Relaxed structures from a DFT study of atomic O adsorbed on hydroxylated tetragonal SrTiO3(001), SrO-ended, with 3.3 OH that bridge two Sr and 3.3 lattice OH per nm²

They can include metastable forms and reference structures, such as a clean host or a free molecule. Learned potentials proposed many of the starting structures, and made any amorphous part.

A slab (H16O65Sr24Ti16), relaxed in r2SCAN+rVV10 with the first 52 atoms held:
121
Lattice="11.0046 0 0 0 11.0046 0 0 0 30" pbc="T T F"
H 7.202 3.811 5.001
H 1.052 4.454 5.002
H 1.699 9.312 5
H 6.559 9.95 5.001
O 7.132 3.881 5.954
O 1.125 4.382 5.954
O 1.627 9.383 5.953
O 6.628 9.88 5.954
H 8.071 2.937 6.75
H 2.567 8.441 6.75
H 5.689 10.823 6.749
H 0.185 5.322 6.752
O 5.189 0.32 7.47
O 8.568 2.433 7.471
O 10.689 5.822 7.472
O 3.065 7.939 7.47
Sr 2.659 0.046 7.571
O 10.838 0.168 7.592
O 2.918 2.586 7.591
Sr 0.096 2.71 7.569
Sr 5.461 2.849 7.569
Sr 2.797 5.41 7.571
Sr 8.16 5.549 7.572
O 5.336 5.67 7.591
O 8.421 8.091 7.593
Sr 5.598 8.211 7.57
Sr 10.963 8.352 7.569
Sr 8.299 10.91 7.571
O 6.912 4.096 9.231
O 1.341 4.164 9.23
O 1.41 9.598 9.231
O 6.843 9.667 9.232
Ti 10.989 0.018 9.427
O 6.875 1.38 9.446
Ti 2.769 2.735 9.428
O 9.629 4.127 9.438
Ti 5.487 5.519 9.428
O 1.373 6.882 9.445
Ti 8.273 8.237 9.431
O 4.128 9.629 9.438
Ti 5.491 0.014 9.511
O 1.373 1.379 9.488
Ti 8.268 2.739 9.513
O 4.128 4.127 9.488
Ti 10.993 5.516 9.513
O 6.875 6.882 9.488
Ti 2.765 8.243 9.513
O 9.63 9.63 9.49
O 4.135 1.363 9.721
O 9.615 1.387 9.721
O 4.112 6.889 9.72
O 9.636 6.866 9.723
Sr 2.69 0.043 11.437
Sr 8.28 0.006 11.417
Sr 0.059 2.721 11.444
Sr 5.459 2.797 11.447
O 2.607 2.899 11.432
O 8.066 2.863 11.441
O 0.15 5.368 11.42
Sr 2.78 5.446 11.443
O 5.691 5.38 11.449
Sr 8.21 5.502 11.445
Sr 5.508 8.214 11.431
Sr 10.993 8.303 11.431
O 2.588 8.386 11.41
O 8.083 8.411 11.447
O 0.153 10.859 11.428
O 5.683 10.883 11.434
O 4.089 1.296 13.162
O 9.549 1.318 13.154
O 4.089 6.849 13.176
O 9.579 6.828 13.168
O 4.186 4.082 13.34
O 9.708 4.058 13.322
Ti 2.761 8.269 13.323
Ti 8.24 8.312 13.307
O 4.159 9.548 13.303
Ti 5.492 0.042 13.368
Ti 10.973 0.048 13.434
O 1.336 1.429 13.383
Ti 8.305 2.812 13.401
Ti 10.988 5.563 13.352
O 1.322 6.918 13.366
O 9.702 9.553 13.365
Ti 2.788 2.757 13.454
Ti 5.492 5.505 13.467
O 6.871 6.955 13.494
O 6.789 1.404 13.585
O 1.395 4.202 13.637
O 1.46 9.645 13.606
O 6.927 9.682 13.586
O 6.982 4.152 13.663
Sr 5.438 8.244 15.209
Sr 8.302 0.006 15.34
Sr 2.636 0.086 15.303
O 10.859 0.168 15.272
O 2.968 2.597 15.286
Sr 0.13 2.753 15.31
Sr 2.804 5.397 15.314
O 5.291 5.598 15.288
Sr 0.084 8.393 15.318
O 8.659 2.543 15.352
O 10.689 5.83 15.375
O 2.942 7.925 15.376
O 8.611 8.372 15.372
O 5.1 10.825 15.367
Sr 5.597 2.877 15.468
Sr 8.118 5.781 15.46
H 5.675 0.232 16.105
H 8.17 3.061 16.083
H 0.184 5.341 16.104
H 2.559 8.475 16.136
O 7.577 8.039 16.376
O 6.647 1.024 16.925
O 7.334 4.034 16.933
O 1.135 4.417 16.919
O 1.711 9.453 16.96
H 7.395 3.678 17.82
H 6.54 0.878 17.866
H 1.033 4.486 17.87
H 1.767 9.38 17.913

A slab (H16O65Sr24Ti16), relaxed in r2SCAN+rVV10 with the first 52 atoms held:
121
Lattice="11.0046 0 0 0 11.0046 0 0 0 30" pbc="T T F"
H 7.202 3.811 5.001
H 1.052 4.454 5.002
H 1.699 9.312 5
H 6.559 9.95 5.001
O 7.132 3.881 5.954
O 1.125 4.382 5.954
O 1.627 9.383 5.953
O 6.628 9.88 5.954
H 8.071 2.937 6.75
H 2.567 8.441 6.75
H 5.689 10.823 6.749
H 0.185 5.322 6.752
O 5.189 0.32 7.47
O 8.568 2.433 7.471
O 10.689 5.822 7.472
O 3.065 7.939 7.47
Sr 2.659 0.046 7.571
O 10.838 0.168 7.592
O 2.918 2.586 7.591
Sr 0.096 2.71 7.569
Sr 5.461 2.849 7.569
Sr 2.797 5.41 7.571
Sr 8.16 5.549 7.572
O 5.336 5.67 7.591
O 8.421 8.091 7.593
Sr 5.598 8.211 7.57
Sr 10.963 8.352 7.569
Sr 8.299 10.91 7.571
O 6.912 4.096 9.231
O 1.341 4.164 9.23
O 1.41 9.598 9.231
O 6.843 9.667 9.232
Ti 10.989 0.018 9.427
O 6.875 1.38 9.446
Ti 2.769 2.735 9.428
O 9.629 4.127 9.438
Ti 5.487 5.519 9.428
O 1.373 6.882 9.445
Ti 8.273 8.237 9.431
O 4.128 9.629 9.438
Ti 5.491 0.014 9.511
O 1.373 1.379 9.488
Ti 8.268 2.739 9.513
O 4.128 4.127 9.488
Ti 10.993 5.516 9.513
O 6.875 6.882 9.488
Ti 2.765 8.243 9.513
O 9.63 9.63 9.49
O 4.135 1.363 9.721
O 9.615 1.387 9.721
O 4.112 6.889 9.72
O 9.636 6.866 9.723
Sr 2.693 0.036 11.435
Sr 8.291 0.001 11.426
Sr 0.064 2.717 11.447
Sr 5.461 2.797 11.446
O 2.602 2.903 11.434
O 8.068 2.862 11.438
O 0.14 5.388 11.434
Sr 2.789 5.444 11.431
O 5.668 5.35 11.429
Sr 8.207 5.508 11.446
Sr 5.511 8.218 11.427
Sr 11 8.305 11.439
O 2.58 8.386 11.413
O 8.099 8.416 11.442
O 0.153 10.858 11.43
O 5.691 10.882 11.435
O 4.074 6.843 13.148
O 4.108 1.31 13.153
O 9.574 1.36 13.151
O 9.579 6.875 13.247
O 9.65 4.116 13.331
Ti 2.784 8.267 13.34
Ti 8.25 8.293 13.302
O 4.159 9.558 13.291
Ti 5.507 0.025 13.374
Ti 10.982 0.039 13.443
O 1.349 1.415 13.378
Ti 8.302 2.792 13.382
O 4.15 4.098 13.363
Ti 0.024 5.537 13.365
Ti 5.492 5.517 13.443
O 1.327 6.912 13.405
O 6.85 6.919 13.379
O 9.667 9.598 13.37
Ti 2.811 2.724 13.456
O 6.811 1.386 13.588
O 6.935 4.117 13.631
O 1.361 4.194 13.644
O 1.439 9.625 13.622
O 6.923 9.663 13.592
Sr 5.569 8.259 15.25
Sr 2.623 0.039 15.324
O 10.86 0.182 15.276
O 2.95 2.57 15.287
Sr 0.153 2.744 15.329
Sr 2.829 5.426 15.292
O 5.337 5.644 15.272
Sr 8.171 5.59 15.32
Sr 10.975 8.372 15.301
Sr 8.291 0.04 15.368
O 8.664 2.595 15.361
O 10.7 5.795 15.391
O 3.043 7.956 15.366
O 8.436 8.098 15.378
O 5.092 10.834 15.355
Sr 5.566 2.884 15.46
H 5.661 0.253 16.093
H 8.147 3.055 16.106
H 0.218 5.324 16.118
H 2.56 8.446 16.108
O 7.678 8.862 16.404
O 6.587 1.089 16.917
O 7.292 4.057 16.944
O 1.191 4.422 16.92
O 1.629 9.363 16.923
H 7.32 3.687 17.827
H 6.518 0.89 17.852
H 1.098 4.504 17.87
H 1.679 9.281 17.877

A slab (H16O64Sr24Ti16), relaxed in r2SCAN+rVV10 with the first 52 atoms held:
120
Lattice="11.0046 0 0 0 11.0046 0 0 0 30" pbc="T T F"
H 7.202 3.811 5.001
H 1.052 4.454 5.002
H 1.699 9.312 5
H 6.559 9.95 5.001
O 7.132 3.881 5.954
O 1.125 4.382 5.954
O 1.627 9.383 5.953
O 6.628 9.88 5.954
H 8.071 2.937 6.75
H 2.567 8.441 6.75
H 5.689 10.823 6.749
H 0.185 5.322 6.752
O 5.189 0.32 7.47
O 8.568 2.433 7.471
O 10.689 5.822 7.472
O 3.065 7.939 7.47
Sr 2.659 0.046 7.571
O 10.838 0.168 7.592
O 2.918 2.586 7.591
Sr 0.096 2.71 7.569
Sr 5.461 2.849 7.569
Sr 2.797 5.41 7.571
Sr 8.16 5.549 7.572
O 5.336 5.67 7.591
O 8.421 8.091 7.593
Sr 5.598 8.211 7.57
Sr 10.963 8.352 7.569
Sr 8.299 10.91 7.571
O 6.912 4.096 9.231
O 1.341 4.164 9.23
O 1.41 9.598 9.231
O 6.843 9.667 9.232
Ti 10.989 0.018 9.427
O 6.875 1.38 9.446
Ti 2.769 2.735 9.428
O 9.629 4.127 9.438
Ti 5.487 5.519 9.428
O 1.373 6.882 9.445
Ti 8.273 8.237 9.431
O 4.128 9.629 9.438
Ti 5.491 0.014 9.511
O 1.373 1.379 9.488
Ti 8.268 2.739 9.513
O 4.128 4.127 9.488
Ti 10.993 5.516 9.513
O 6.875 6.882 9.488
Ti 2.765 8.243 9.513
O 9.63 9.63 9.49
O 4.135 1.363 9.721
O 9.615 1.387 9.721
O 4.112 6.889 9.72
O 9.636 6.866 9.723
Sr 2.698 0.039 11.431
Sr 0.066 2.716 11.442
Sr 5.456 2.792 11.441
O 2.608 2.9 11.44
O 8.063 2.872 11.442
O 5.661 5.344 11.435
O 0.159 5.375 11.433
Sr 2.794 5.444 11.431
Sr 8.205 5.552 11.442
Sr 5.56 8.221 11.423
Sr 10.957 8.304 11.435
O 2.568 8.386 11.416
O 8.121 8.394 11.432
O 0.155 10.862 11.435
O 5.673 10.904 11.429
Sr 8.291 10.953 11.419
O 4.103 1.312 13.169
O 9.555 1.343 13.154
O 4.095 6.864 13.159
O 9.609 6.855 13.215
O 9.66 4.107 13.329
Ti 2.766 8.259 13.322
O 4.145 9.57 13.301
Ti 5.505 0.019 13.354
Ti 10.995 0.037 13.435
O 1.346 1.413 13.383
Ti 8.303 2.798 13.36
O 4.153 4.099 13.376
Ti 0.017 5.537 13.352
Ti 5.498 5.502 13.438
O 1.344 6.9 13.413
O 6.858 6.906 13.372
Ti 8.264 8.282 13.436
O 9.67 9.6 13.374
Ti 2.807 2.727 13.466
O 6.892 9.686 13.522
O 6.802 1.397 13.603
O 6.938 4.121 13.645
O 1.427 9.62 13.629
O 1.368 4.185 13.655
Sr 5.528 8.232 15.144
Sr 2.634 0.017 15.316
Sr 8.319 0.064 15.264
O 10.848 0.185 15.276
O 2.96 2.556 15.298
Sr 0.158 2.745 15.333
Sr 2.828 5.43 15.291
Sr 8.17 5.628 15.303
O 5.339 5.663 15.275
O 8.306 8.215 15.327
Sr 10.935 8.365 15.284
O 8.675 2.59 15.358
O 10.687 5.804 15.398
O 3.048 7.96 15.371
O 5.114 10.786 15.385
Sr 5.587 2.86 15.453
H 5.678 0.199 16.116
H 8.164 3.049 16.095
H 0.206 5.337 16.123
H 2.542 8.438 16.102
O 6.701 0.992 16.914
O 7.277 4.073 16.944
O 1.192 4.427 16.927
O 1.585 9.347 16.921
H 7.37 3.757 17.844
H 6.633 0.997 17.869
H 1.113 4.5 17.879
H 1.662 9.258 17.872
